Relaxed structures from a DFT study of H2Se adsorbed on bare Si(100), with buckled dimers (p(2×2))

They can include metastable forms and reference structures, such as a clean host or a free molecule. Learned potentials proposed many of the starting structures, and made any amorphous part.

A slab (H18SeSi56), relaxed in r2SCAN+rVV10 with the first 32 atoms held:
75
Lattice="10.8715 0 0 0 10.8715 0 0 0 26" pbc="T T F"
H 0.814 0.797 5.007
H 6.227 0.815 5
H 1.92 1.904 5.007
H 7.338 1.927 5
H 3.515 3.532 5.007
H 8.969 3.509 5
H 4.622 4.638 5.007
H 10.08 4.62 5
H 6.25 6.233 5.007
H 0.791 6.251 5
H 7.356 7.339 5.007
H 1.903 7.362 5
H 3.533 8.945 5
H 8.951 8.968 5.007
H 4.644 10.056 5
H 10.057 10.074 5.007
Si 0 0 5.929
Si 5.436 0 5.929
Si 2.718 2.718 5.929
Si 8.154 2.718 5.929
Si 0 5.436 5.929
Si 5.436 5.436 5.929
Si 2.718 8.154 5.929
Si 8.154 8.154 5.929
Si 4.077 1.359 7.287
Si 9.513 1.359 7.287
Si 1.359 4.077 7.287
Si 6.795 4.077 7.287
Si 4.077 6.795 7.287
Si 9.513 6.795 7.287
Si 1.359 9.513 7.287
Si 6.795 9.513 7.287
Si 8.149 0.009 8.645
Si 5.481 2.676 8.641
Si 10.833 2.762 8.64
Si 2.702 5.453 8.642
Si 0.042 8.113 8.643
Si 5.395 8.186 8.643
Si 2.733 10.862 8.64
Si 8.153 5.426 8.653
Si 1.344 1.377 9.904
Si 4.104 4.074 9.894
Si 6.761 6.812 9.936
Si 9.527 9.486 9.911
Si 6.821 1.342 10.092
Si 9.499 4.096 10.086
Si 1.374 6.779 10.099
Si 4.061 9.527 10.08
Si 0.007 0 11.232
Si 2.732 2.733 11.209
Si 8.17 8.138 11.241
Si 5.424 5.407 11.269
Si 8.174 2.712 11.494
Si 10.845 5.457 11.498
Si 2.717 8.169 11.494
Si 5.465 10.837 11.478
Si 4.05 1.425 12.698
Si 1.345 3.946 12.716
Si 6.769 4.162 12.737
Si 9.668 1.353 12.757
Si 4.234 6.862 12.782
Si 9.449 6.914 12.762
Si 6.81 9.351 12.767
Si 1.202 9.494 12.77
Si 1.987 0.685 13.494
Si 3.31 4.891 13.499
Si 8.867 10.153 13.481
Si 4.961 3.224 13.911
Si 7.635 5.984 13.96
Si 0.45 2.295 14.192
Si 5.92 7.701 14.231
Si 10.415 8.565 14.185
H 5.168 2.941 15.358
H 9.235 4.399 15.64
Se 8.206 5.35 16.098

A slab (H18SeSi56), relaxed in r2SCAN+rVV10 with the first 32 atoms held:
75
Lattice="10.8715 0 0 0 10.8715 0 0 0 26" pbc="T T F"
H 0.814 0.797 5.007
H 6.227 0.815 5
H 1.92 1.904 5.007
H 7.338 1.927 5
H 3.515 3.532 5.007
H 8.969 3.509 5
H 4.622 4.638 5.007
H 10.08 4.62 5
H 6.25 6.233 5.007
H 0.791 6.251 5
H 7.356 7.339 5.007
H 1.903 7.362 5
H 3.533 8.945 5
H 8.951 8.968 5.007
H 4.644 10.056 5
H 10.057 10.074 5.007
Si 0 0 5.929
Si 5.436 0 5.929
Si 2.718 2.718 5.929
Si 8.154 2.718 5.929
Si 0 5.436 5.929
Si 5.436 5.436 5.929
Si 2.718 8.154 5.929
Si 8.154 8.154 5.929
Si 4.077 1.359 7.287
Si 9.513 1.359 7.287
Si 1.359 4.077 7.287
Si 6.795 4.077 7.287
Si 4.077 6.795 7.287
Si 9.513 6.795 7.287
Si 1.359 9.513 7.287
Si 6.795 9.513 7.287
Si 5.478 2.681 8.641
Si 10.829 2.761 8.642
Si 2.709 5.45 8.641
Si 8.169 5.422 8.643
Si 0.032 8.112 8.642
Si 5.396 8.198 8.642
Si 2.728 10.866 8.643
Si 8.144 0 8.654
Si 1.333 1.375 9.906
Si 4.095 4.063 9.91
Si 6.793 6.824 9.9
Si 9.53 9.479 9.935
Si 6.812 1.347 10.085
Si 9.494 4.093 10.098
Si 1.373 6.777 10.081
Si 4.061 9.54 10.091
Si 10.861 0.016 11.235
Si 2.713 2.725 11.236
Si 5.453 5.449 11.216
Si 8.13 8.143 11.274
Si 5.428 0.023 11.495
Si 8.17 2.695 11.498
Si 0.012 5.433 11.493
Si 2.685 8.181 11.475
Si 9.633 1.296 12.746
Si 6.661 4.059 12.728
Si 4.141 6.771 12.699
Si 6.878 9.488 12.736
Si 4.068 1.513 12.761
Si 1.334 3.921 12.77
Si 9.577 6.946 12.785
Si 1.198 9.52 12.764
Si 1.996 0.706 13.474
Si 3.401 4.705 13.482
Si 7.609 6.021 13.51
Si 5.943 7.676 13.911
Si 8.693 10.368 13.946
Si 0.406 2.256 14.182
Si 5 3.173 14.193
Si 10.41 8.644 14.221
H 5.659 7.89 15.357
Se 7.811 0.235 15.943
H 9.031 0.985 16.283

A slab (H18SeSi56), relaxed in r2SCAN+rVV10 with the first 32 atoms held:
75
Lattice="10.8715 0 0 0 10.8715 0 0 0 26" pbc="T T F"
H 0.814 0.797 5.007
H 6.227 0.815 5
H 1.92 1.904 5.007
H 7.338 1.927 5
H 3.515 3.532 5.007
H 8.969 3.509 5
H 4.622 4.638 5.007
H 10.08 4.62 5
H 6.25 6.233 5.007
H 0.791 6.251 5
H 7.356 7.339 5.007
H 1.903 7.362 5
H 3.533 8.945 5
H 8.951 8.968 5.007
H 4.644 10.056 5
H 10.057 10.074 5.007
Si 0 0 5.929
Si 5.436 0 5.929
Si 2.718 2.718 5.929
Si 8.154 2.718 5.929
Si 0 5.436 5.929
Si 5.436 5.436 5.929
Si 2.718 8.154 5.929
Si 8.154 8.154 5.929
Si 4.077 1.359 7.287
Si 9.513 1.359 7.287
Si 1.359 4.077 7.287
Si 6.795 4.077 7.287
Si 4.077 6.795 7.287
Si 9.513 6.795 7.287
Si 1.359 9.513 7.287
Si 6.795 9.513 7.287
Si 8.145 0.006 8.644
Si 5.477 2.673 8.641
Si 10.84 2.759 8.642
Si 8.164 5.421 8.64
Si 2.701 5.452 8.643
Si 0.041 8.113 8.643
Si 5.392 8.193 8.639
Si 2.728 0.002 8.653
Si 1.343 1.395 9.935
Si 4.081 4.051 9.895
Si 6.778 6.812 9.903
Si 9.541 9.5 9.91
Si 6.812 1.335 10.092
Si 9.499 4.094 10.08
Si 1.376 6.781 10.099
Si 4.058 9.528 10.086
Si 5.423 5.425 11.208
Si 8.155 8.149 11.232
Si 0.016 10.858 11.24
Si 2.748 2.732 11.27
Si 8.189 2.692 11.478
Si 10.857 5.438 11.494
Si 2.698 8.182 11.498
Si 5.442 10.853 11.494
Si 3.995 1.389 12.738
Si 6.73 4.107 12.698
Si 4.209 6.81 12.715
Si 9.674 1.346 12.767
Si 1.293 3.922 12.783
Si 9.533 6.955 12.769
Si 6.803 9.36 12.757
Si 1.242 9.579 12.761
Si 3.264 4.846 13.5
Si 7.47 6.171 13.492
Si 8.874 10.16 13.482
Si 4.932 3.197 13.912
Si 2.172 0.522 13.959
Si 0.453 2.236 14.23
Si 5.859 7.706 14.192
Si 10.463 8.614 14.185
H 5.213 2.99 15.359
H 3.772 9.807 15.633
Se 2.803 10.816 16.096

A slab (H18SeSi56), relaxed in r2SCAN+rVV10 with the first 32 atoms held:
75
Lattice="10.8715 0 0 0 10.8715 0 0 0 26" pbc="T T F"
H 0.814 0.797 5.007
H 6.227 0.815 5
H 1.92 1.904 5.007
H 7.338 1.927 5
H 3.515 3.532 5.007
H 8.969 3.509 5
H 4.622 4.638 5.007
H 10.08 4.62 5
H 6.25 6.233 5.007
H 0.791 6.251 5
H 7.356 7.339 5.007
H 1.903 7.362 5
H 3.533 8.945 5
H 8.951 8.968 5.007
H 4.644 10.056 5
H 10.057 10.074 5.007
Si 0 0 5.929
Si 5.436 0 5.929
Si 2.718 2.718 5.929
Si 8.154 2.718 5.929
Si 0 5.436 5.929
Si 5.436 5.436 5.929
Si 2.718 8.154 5.929
Si 8.154 8.154 5.929
Si 4.077 1.359 7.287
Si 9.513 1.359 7.287
Si 1.359 4.077 7.287
Si 6.795 4.077 7.287
Si 4.077 6.795 7.287
Si 9.513 6.795 7.287
Si 1.359 9.513 7.287
Si 6.795 9.513 7.287
Si 8.145 0.014 8.64
Si 5.469 2.676 8.642
Si 10.831 2.763 8.642
Si 8.163 5.43 8.644
Si 0.044 8.116 8.64
Si 5.395 8.195 8.643
Si 2.735 10.856 8.643
Si 2.708 5.435 8.653
Si 1.354 1.385 9.897
Si 4.093 4.039 9.934
Si 6.767 6.807 9.911
Si 9.53 9.495 9.907
Si 6.811 1.342 10.079
Si 9.498 4.104 10.092
Si 1.377 6.781 10.086
Si 4.06 9.527 10.098
Si 0.015 0.01 11.212
Si 5.423 5.445 11.238
Si 8.153 8.156 11.236
Si 2.69 2.703 11.27
Si 8.122 2.747 11.475
Si 10.865 5.458 11.497
Si 2.736 8.127 11.498
Si 5.451 10.868 11.49
Si 9.577 1.333 12.697
Si 1.446 4.053 12.735
Si 1.226 9.496 12.722
Si 4.148 1.513 12.78
Si 6.636 4.088 12.766
Si 4.199 6.729 12.752
Si 9.508 6.95 12.765
Si 6.775 9.356 12.765
Si 2.179 0.587 13.499
Si 7.437 6.146 13.483
Si 8.841 10.139 13.483
Si 0.511 2.239 13.903
Si 3.267 4.922 13.951
Si 4.984 3.2 14.226
Si 5.847 7.696 14.182
Si 10.443 8.609 14.198
H 0.231 2.447 15.353
Se 2.572 5.82 15.957
H 2.003 4.555 16.445

A slab (H18SeSi56), relaxed in r2SCAN+rVV10 with the first 32 atoms held:
75
Lattice="10.8715 0 0 0 10.8715 0 0 0 26" pbc="T T F"
H 0.814 0.797 5.007
H 6.227 0.815 5
H 1.92 1.904 5.007
H 7.338 1.927 5
H 3.515 3.532 5.007
H 8.969 3.509 5
H 4.622 4.638 5.007
H 10.08 4.62 5
H 6.25 6.233 5.007
H 0.791 6.251 5
H 7.356 7.339 5.007
H 1.903 7.362 5
H 3.533 8.945 5
H 8.951 8.968 5.007
H 4.644 10.056 5
H 10.057 10.074 5.007
Si 0 0 5.929
Si 5.436 0 5.929
Si 2.718 2.718 5.929
Si 8.154 2.718 5.929
Si 0 5.436 5.929
Si 5.436 5.436 5.929
Si 2.718 8.154 5.929
Si 8.154 8.154 5.929
Si 4.077 1.359 7.287
Si 9.513 1.359 7.287
Si 1.359 4.077 7.287
Si 6.795 4.077 7.287
Si 4.077 6.795 7.287
Si 9.513 6.795 7.287
Si 1.359 9.513 7.287
Si 6.795 9.513 7.287
Si 8.139 0.011 8.64
Si 5.477 2.686 8.642
Si 10.829 2.759 8.643
Si 8.169 5.419 8.643
Si 0.038 8.111 8.64
Si 5.39 8.196 8.641
Si 2.724 10.863 8.644
Si 2.719 5.446 8.653
Si 1.346 1.387 9.91
Si 4.112 4.061 9.935
Si 6.769 6.8 9.895
Si 9.529 9.497 9.903
Si 6.81 1.344 10.08
Si 9.497 4.093 10.1
Si 1.373 6.776 10.086
Si 4.051 9.53 10.092
Si 10.867 0.002 11.233
Si 2.704 2.734 11.239
Si 8.142 8.143 11.208
Si 5.449 5.467 11.269
Si 5.408 0.034 11.478
Si 8.153 2.702 11.495
Si 0.025 5.416 11.498
Si 2.698 8.16 11.494
Si 4.104 6.711 12.738
Si 9.524 6.927 12.714
Si 6.82 9.446 12.701
Si 9.669 1.376 12.77
Si 4.059 1.517 12.766
Si 1.421 3.957 12.759
Si 6.636 4.008 12.783
Si 1.203 9.518 12.758
Si 2.003 0.716 13.484
Si 7.557 5.983 13.497
Si 8.884 10.184 13.495
Si 5.908 7.649 13.918
Si 3.237 4.887 13.956
Si 0.457 2.307 14.184
Si 4.95 3.167 14.228
Si 10.422 8.575 14.195
H 5.697 7.929 15.366
H 1.662 6.494 15.638
Se 2.666 5.516 16.095

A slab (H18SeSi56), relaxed in r2SCAN+rVV10 with the first 32 atoms held:
75
Lattice="10.8715 0 0 0 10.8715 0 0 0 26" pbc="T T F"
H 0.814 0.797 5.007
H 6.227 0.815 5
H 1.92 1.904 5.007
H 7.338 1.927 5
H 3.515 3.532 5.007
H 8.969 3.509 5
H 4.622 4.638 5.007
H 10.08 4.62 5
H 6.25 6.233 5.007
H 0.791 6.251 5
H 7.356 7.339 5.007
H 1.903 7.362 5
H 3.533 8.945 5
H 8.951 8.968 5.007
H 4.644 10.056 5
H 10.057 10.074 5.007
Si 0 0 5.929
Si 5.436 0 5.929
Si 2.718 2.718 5.929
Si 8.154 2.718 5.929
Si 0 5.436 5.929
Si 5.436 5.436 5.929
Si 2.718 8.154 5.929
Si 8.154 8.154 5.929
Si 4.077 1.359 7.287
Si 9.513 1.359 7.287
Si 1.359 4.077 7.287
Si 6.795 4.077 7.287
Si 4.077 6.795 7.287
Si 9.513 6.795 7.287
Si 1.359 9.513 7.287
Si 6.795 9.513 7.287
Si 8.137 0.018 8.643
Si 5.477 2.677 8.642
Si 10.83 2.751 8.642
Si 2.712 5.445 8.644
Si 8.168 5.428 8.641
Si 0.045 8.112 8.641
Si 5.397 8.198 8.64
Si 2.718 10.862 8.652
Si 1.327 1.378 9.932
Si 4.09 4.049 9.91
Si 6.779 6.815 9.906
Si 9.54 9.51 9.895
Si 6.808 1.342 10.099
Si 9.496 4.091 10.08
Si 1.385 6.778 10.092
Si 4.062 9.531 10.086
Si 2.734 2.701 11.241
Si 5.441 5.435 11.232
Si 8.168 8.17 11.213
Si 10.865 10.844 11.265
Si 5.407 0.02 11.5
Si 8.15 2.732 11.492
Si 0.029 5.401 11.477
Si 2.737 8.148 11.495
Si 9.487 6.859 12.7
Si 6.774 9.378 12.722
Si 1.333 9.6 12.74
Si 9.667 1.421 12.774
Si 4.008 1.474 12.765
Si 1.369 3.912 12.766
Si 6.635 4.056 12.768
Si 4.229 6.784 12.758
Si 3.426 4.714 13.482
Si 7.421 6.12 13.487
Si 8.742 10.321 13.495
Si 10.396 8.659 13.912
Si 2.191 0.552 13.969
Si 0.473 2.268 14.236
Si 4.975 3.127 14.184
Si 5.886 7.722 14.193
H 10.601 8.384 15.361
Se 2.887 10.695 16.051
H 1.9 0.658 16.748

A slab (H18SeSi56), relaxed in r2SCAN+rVV10 with the first 32 atoms held:
75
Lattice="10.8715 0 0 0 10.8715 0 0 0 26" pbc="T T F"
H 0.814 0.797 5.007
H 6.227 0.815 5
H 1.92 1.904 5.007
H 7.338 1.927 5
H 3.515 3.532 5.007
H 8.969 3.509 5
H 4.622 4.638 5.007
H 10.08 4.62 5
H 6.25 6.233 5.007
H 0.791 6.251 5
H 7.356 7.339 5.007
H 1.903 7.362 5
H 3.533 8.945 5
H 8.951 8.968 5.007
H 4.644 10.056 5
H 10.057 10.074 5.007
Si 0 0 5.929
Si 5.436 0 5.929
Si 2.718 2.718 5.929
Si 8.154 2.718 5.929
Si 0 5.436 5.929
Si 5.436 5.436 5.929
Si 2.718 8.154 5.929
Si 8.154 8.154 5.929
Si 4.077 1.359 7.287
Si 9.513 1.359 7.287
Si 1.359 4.077 7.287
Si 6.795 4.077 7.287
Si 4.077 6.795 7.287
Si 9.513 6.795 7.287
Si 1.359 9.513 7.287
Si 6.795 9.513 7.287
Si 8.144 0.015 8.64
Si 5.468 2.677 8.643
Si 10.83 2.764 8.641
Si 8.163 5.431 8.644
Si 0.044 8.115 8.639
Si 5.395 8.196 8.643
Si 2.735 10.855 8.643
Si 2.708 5.435 8.653
Si 1.355 1.385 9.894
Si 4.092 4.041 9.936
Si 6.766 6.808 9.91
Si 9.529 9.495 9.903
Si 6.81 1.344 10.08
Si 9.496 4.104 10.092
Si 1.379 6.782 10.086
Si 4.062 9.528 10.1
Si 0.013 0.011 11.207
Si 5.419 5.45 11.24
Si 8.152 8.159 11.232
Si 2.687 2.704 11.271
Si 5.452 0.001 11.495
Si 8.12 2.747 11.478
Si 10.866 5.457 11.494
Si 2.739 8.127 11.498
Si 9.579 1.331 12.697
Si 1.442 4.05 12.739
Si 1.229 9.502 12.714
Si 4.147 1.519 12.785
Si 6.637 4.095 12.766
Si 4.196 6.731 12.762
Si 9.508 6.952 12.758
Si 6.776 9.356 12.77
Si 2.173 0.596 13.497
Si 7.438 6.153 13.483
Si 8.84 10.14 13.492
Si 0.504 2.243 13.914
Si 3.264 4.916 13.959
Si 4.987 3.205 14.229
Si 5.846 7.697 14.185
Si 10.452 8.606 14.193
H 0.223 2.447 15.362
H 1.66 6.495 15.64
Se 2.633 5.487 16.099
